Relaxed surfaces of Pb2HgO2I2 (C2/m)

Miller indices refer to the conventional cell with roughly a = 12.2 Å, b = 4.2 Å, c = 8.8 Å, beta = 121.9°. A slab's termination, or an adsorbate's site, needn't be the most stable one. Unless it was free, the lattice is the bulk crystal's, which may come from another functional.

A (001) slab (2 Hg, 4 I, 4 O and 4 Pb atoms), relaxed in r2SCAN+rVV10:
14
Lattice="4.0965 0 0 -2.0482 6.0554 0 0 0 26.5971" pbc="T T F"
I 0 5.308 7.194
Pb 2.048 2.781 8.155
O 0 2.052 9.286
Hg 0 0.008 9.654
O 2.048 4.026 10.085
Pb 0 3.318 11.25
I 2.048 0.719 12.15
I 2.048 3.981 14.447
Pb 0 1.382 15.347
O 2.048 0.674 16.512
Hg 0 4.692 16.943
O 0 2.649 17.311
Pb 2.048 1.919 18.442
I 2.048 5.447 19.403

A (001) slab (3 Hg, 6 I, 6 O and 6 Pb atoms), relaxed in r2SCAN+rVV10 with the first 7 atoms held:
21
Lattice="4.0965 0 0 -2.0482 6.0554 0 0 0 33.8232" pbc="T T F"
I 2.048 3.982 14.436
Pb 0 1.386 15.356
O 2.048 0.676 16.507
Hg 0 4.7 16.912
O 0 2.668 17.316
Pb 2.048 1.959 18.467
I 2.048 5.418 19.387
I 0 5.308 7.194
Pb 2.048 2.781 8.155
O 0 2.052 9.286
Hg 0 0.008 9.654
O 2.048 4.026 10.085
Pb 0 3.318 11.25
I 2.048 0.719 12.15
I 0 2.625 21.673
Pb 2.048 0.027 22.573
O 2.048 5.374 23.738
Hg 2.048 3.336 24.169
O 2.048 1.293 24.537
Pb 0 0.563 25.668
I 0 4.092 26.629
